Relaxed surfaces of Lu2IrIn (Fm-3m)

Miller indices refer to the conventional cell with roughly a = 7.0 Å. A slab's termination, or an adsorbate's site, needn't be the most stable one. Unless it was free, the lattice is the bulk crystal's, which may come from another functional.

A (311) slab (14 In, 14 Ir and 28 Lu atoms), relaxed in r2SCAN with the first 22 atoms held:
56
Lattice="8.5462 0 0 2.8487 9.4482 0 0 0 29.9675" pbc="T T F"
Lu 7.122 3.006 12.354
Lu 8.546 7.73 12.354
In 4.273 3.865 12.88
In 5.697 8.589 12.88
Lu 0 0 13.406
Lu 1.424 4.724 13.406
Ir 5.697 0.859 13.932
Ir 7.122 5.583 13.932
Lu 2.849 1.718 14.458
Lu 4.273 6.442 14.458
In 8.546 2.577 14.984
In 9.971 7.301 14.984
Lu 5.697 3.436 15.51
Lu 7.122 8.16 15.51
Ir 2.849 4.295 16.036
Ir 4.273 9.019 16.036
Lu 7.122 0.429 16.562
Lu 8.546 5.154 16.562
In 4.273 1.288 17.088
In 5.697 6.012 17.088
Lu 1.424 2.147 17.614
Lu 2.849 6.871 17.614
In 3.855 7.375 7.388
In 2.914 0.206 7.981
Lu 5.82 1.74 8.008
Ir 8.209 0.18 8.253
Lu 6.321 5.757 8.36
Lu 9.381 7.656 8.737
Lu 8.999 2.439 9.405
Ir 5.745 3.579 9.996
Lu 3.157 4.84 9.956
Ir 6.938 7.976 9.993
Lu 3.943 8.64 10.342
In 8.6 5.239 10.445
In 6.778 0.587 10.654
Lu 3.822 1.438 10.893
Lu 5.759 5.994 11.475
Ir 1.315 2.081 12.04
Ir 2.891 6.728 12.077
Ir 7.231 3.073 17.927
Ir 8.504 7.874 17.891
Lu 5.636 8.607 18.492
Lu 4.724 3.716 19.075
In 1.768 4.567 19.314
In 11.342 9.362 19.523
Lu 7.452 5.962 19.626
Lu 5.389 0.313 20.012
Ir 2.801 1.575 19.971
Ir 4.457 6.626 19.974
Lu 8.094 2.715 20.563
Lu 10.56 6.946 21.231
Lu 5.074 8.845 21.607
Ir 8.884 4.973 21.714
Lu 2.726 3.414 21.959
In 5.633 4.948 21.987
In 7.54 7.226 22.58

A (311) slab (7 In, 7 Ir and 14 Lu atoms), relaxed in r2SCAN with the first 10 atoms held:
28
Lattice="4.9342 0 0 -2.4671 8.1824 0 0 0 29.4416" pbc="T T F"
Lu 0 7.439 12.354
Ir 0 4.463 12.88
Lu 0 1.488 13.406
In 2.467 6.695 13.932
Lu 2.467 3.719 14.458
Ir 2.467 0.744 14.984
Lu 0 5.951 15.51
In 0 2.975 16.036
Lu 0 0 16.562
Ir 2.467 5.207 17.088
In 0 1.84 7.549
In 0 4.939 7.926
Lu 2.467 6.73 8.432
Ir 2.467 3.814 8.978
Lu 2.467 0.798 9.233
Lu 0 3.155 10.35
Ir 0 0.101 10.81
Lu 2.467 5.293 11.283
In 2.467 2.246 11.815
Lu 2.467 2.397 17.94
In 0 7.573 18.138
Lu 0 4.541 18.593
Ir 0 1.381 19.255
Lu 2.467 6.594 19.661
Lu 2.467 0.54 20.857
Ir 0 5.803 20.952
Lu 0 3.072 21.423
In 2.467 4.89 22.144

A (100) slab (8 In, 8 Ir and 16 Lu atoms), relaxed in r2SCAN:
32
Lattice="6.978 0 0 0 6.978 0 0 0 29.1959" pbc="T T F"
In 4.716 0 8.106
Lu 1.744 1.744 8.109
In 5.751 3.489 8.106
Lu 1.744 5.233 8.109
Ir 0.15 0 9.569
Ir 3.339 3.489 9.569
Lu 5.233 1.744 10.894
Lu 5.233 5.233 10.894
Lu 1.744 1.744 11.245
Lu 1.744 5.233 11.245
In 6.78 0 12.819
In 3.687 3.489 12.819
Ir 3.615 0 12.876
Ir 6.852 3.489 12.876
Lu 1.744 1.744 14.525
Lu 1.744 5.233 14.525
Lu 5.233 1.744 14.671
Lu 5.233 5.233 14.671
Ir 0.126 0 16.32
Ir 3.363 3.489 16.32
In 3.291 0 16.377
In 0.198 3.489 16.377
Lu 5.233 1.744 17.951
Lu 5.233 5.233 17.951
Lu 1.744 1.744 18.302
Lu 1.744 5.233 18.302
Ir 3.639 0 19.627
Ir 6.828 3.489 19.627
In 1.227 0 21.09
Lu 5.233 1.744 21.087
In 2.262 3.489 21.09
Lu 5.233 5.233 21.087

A (110) slab (6 In, 6 Ir and 12 Lu atoms), relaxed in r2SCAN:
24
Lattice="4.9342 0 0 0 6.978 0 0 0 27.5754" pbc="T T F"
In 0 3.489 7.183
Lu 2.467 1.701 7.612
Lu 2.467 5.277 7.612
Ir 0 0 8.052
Ir 2.467 3.489 10.044
In 2.467 0 10.07
Lu 0 1.808 10.063
Lu 0 5.17 10.063
Lu 2.467 1.76 12.527
Lu 2.467 5.218 12.527
Ir 0 0 12.599
In 0 3.489 12.63
In 2.467 0 14.945
Lu 0 1.729 15.049
Ir 2.467 3.489 14.977
Lu 0 5.249 15.049
Ir 0 0 17.532
Lu 2.467 1.681 17.513
In 0 3.489 17.506
Lu 2.467 5.297 17.513
Ir 2.467 3.489 19.524
Lu 0 1.788 19.963
Lu 0 5.19 19.963
In 2.467 0 20.393

A (331) slab (14 In, 14 Ir and 28 Lu atoms), relaxed in r2SCAN with the first 22 atoms held:
56
Lattice="4.9342 0 0 0 21.5075 0 0 0 26.446" pbc="T T F"
Lu 2.467 6.226 11.222
Lu 0 16.98 11.222
In 0 4.528 11.622
In 2.467 15.282 11.622
Lu 2.467 2.83 12.022
Lu 0 13.584 12.022
Ir 0 1.132 12.423
Ir 2.467 11.886 12.423
Lu 0 10.188 12.823
Lu 2.467 20.942 12.823
In 2.467 8.49 13.223
In 0 19.244 13.223
Lu 0 6.792 13.623
Lu 2.467 17.546 13.623
Ir 2.467 5.094 14.023
Ir 0 15.848 14.023
Lu 0 3.396 14.424
Lu 2.467 14.15 14.424
In 2.467 1.698 14.824
In 0 12.452 14.824
Lu 0 0 15.224
Lu 2.467 10.754 15.224
In 2.467 1.587 7.945
In 2.467 6.731 8.044
In 0 18.17 8.042
Ir 0 21.458 8.125
Lu 2.467 19.993 8.388
Lu 0 4.98 8.529
Lu 0 8.419 8.512
Lu 2.467 16.419 8.835
Ir 2.467 3.875 9.504
In 0 11.339 9.575
Lu 2.467 13.126 9.558
Ir 0 14.811 9.609
Lu 0 2.037 9.808
Lu 2.467 9.67 10.495
Lu 0 20.409 10.516
Ir 2.467 18.633 10.916
Ir 0 8.001 11.113
Ir 0 8.978 15.333
Ir 2.467 19.854 15.53
Lu 0 18.078 15.93
Lu 2.467 7.309 15.951
Lu 0 14.942 16.638
Ir 0 2.168 16.837
Lu 2.467 3.853 16.888
In 0 5.641 16.871
Ir 2.467 13.105 16.942
Lu 2.467 0.561 17.611
Lu 0 8.56 17.934
Lu 0 12 17.917
Lu 2.467 18.495 18.058
Ir 0 17.029 18.321
In 2.467 10.249 18.402
In 0 20.318 18.404
In 2.467 15.393 18.501

A (210) slab (7 In, 7 Ir and 14 Lu atoms), relaxed in r2SCAN with the first 10 atoms held:
28
Lattice="6.978 0 0 -3.489 7.8016 0 0 0 26.1622" pbc="T T F"
In 0 3.121 11.521
Ir 3.489 3.121 11.521
Lu 1.744 0.78 12.301
Lu 5.233 0.78 12.301
Ir 0 6.241 13.081
In 3.489 6.241 13.081
Lu -1.744 3.901 13.861
Lu 1.744 3.901 13.861
Ir 0 1.56 14.641
In 3.489 1.56 14.641
In 4.612 4.695 7.506
Lu 2.072 6.488 8.007
In -0.876 7.576 8.724
Ir -0.026 4.741 8.893
Lu 1.932 2.824 9.129
Lu 5.236 2.053 9.292
Ir 3.396 7.744 10.107
Lu -2.015 5.365 10.615
Lu 1.518 5.651 10.927
Lu -1.518 6.832 15.235
Lu 2.015 7.117 15.547
Ir 3.582 4.739 16.055
Lu 5.231 2.628 16.871
Lu 1.557 1.857 17.033
Ir 0.026 7.742 17.269
In 0.876 4.906 17.438
Lu -2.072 5.995 18.155
In 2.366 7.787 18.657

A (111) slab (16 In, 16 Ir and 32 Lu atoms), relaxed in r2SCAN with the first 24 atoms held:
64
Lattice="8.5462 0 0 0 9.8683 0 0 0 30.3477" pbc="T T F"
Ir 5.697 0 12.656
Ir 1.424 2.467 12.656
Ir 5.697 4.934 12.656
Ir 1.424 7.401 12.656
Lu 2.849 0 13.663
Lu 7.122 2.467 13.663
Lu 2.849 4.934 13.663
Lu 7.122 7.401 13.663
In 0 0 14.67
In 4.273 2.467 14.67
In 0 4.934 14.67
In 4.273 7.401 14.67
Lu 5.697 0 15.677
Lu 1.424 2.467 15.677
Lu 5.697 4.934 15.677
Lu 1.424 7.401 15.677
Ir 2.849 0 16.685
Ir 7.122 2.467 16.685
Ir 2.849 4.934 16.685
Ir 7.122 7.401 16.685
Lu 0 0 17.692
Lu 4.273 2.467 17.692
Lu 0 4.934 17.692
Lu 4.273 7.401 17.692
Lu 6.816 3.058 7.513
Lu 2.548 9.278 7.508
Lu 3.045 5.09 7.668
Lu 7.297 7.243 7.671
Ir 4.345 2.739 8.82
Ir 8.463 4.895 8.842
Ir 4.202 7.44 8.839
Ir 0.077 9.594 8.821
Lu 5.695 0.1 9.106
Lu 1.418 2.366 9.096
Lu 5.652 5.063 9.722
Lu 1.38 7.269 9.713
In 2.913 0.029 10.441
In 7.189 2.439 10.451
In 2.717 4.67 10.62
In 6.996 7.663 10.619
Lu 0.085 0.063 11.636
Lu 4.353 2.4 11.636
Lu 8.445 4.947 11.662
Lu 4.172 7.393 11.66
In 1.593 2.463 18.913
In 5.554 4.982 18.85
In 5.549 9.82 18.856
In 1.534 7.401 18.992
Lu 7.166 2.466 19.465
Lu 7.069 7.402 19.758
Lu 2.861 4.916 20.247
Lu 2.86 0.017 20.254
Ir 0.007 5.026 20.412
Ir 0.008 9.772 20.411
Ir 4.56 2.466 20.504
Ir 4.252 7.401 20.465
Lu 6.22 0.445 21.822
In 0.537 2.468 21.807
Lu 6.215 4.494 21.817
Lu 0.884 7.401 21.988
Lu 3.403 2.47 22.816
In 6.179 7.403 22.869
In 3.641 5.926 23.102
In 3.644 8.882 23.104
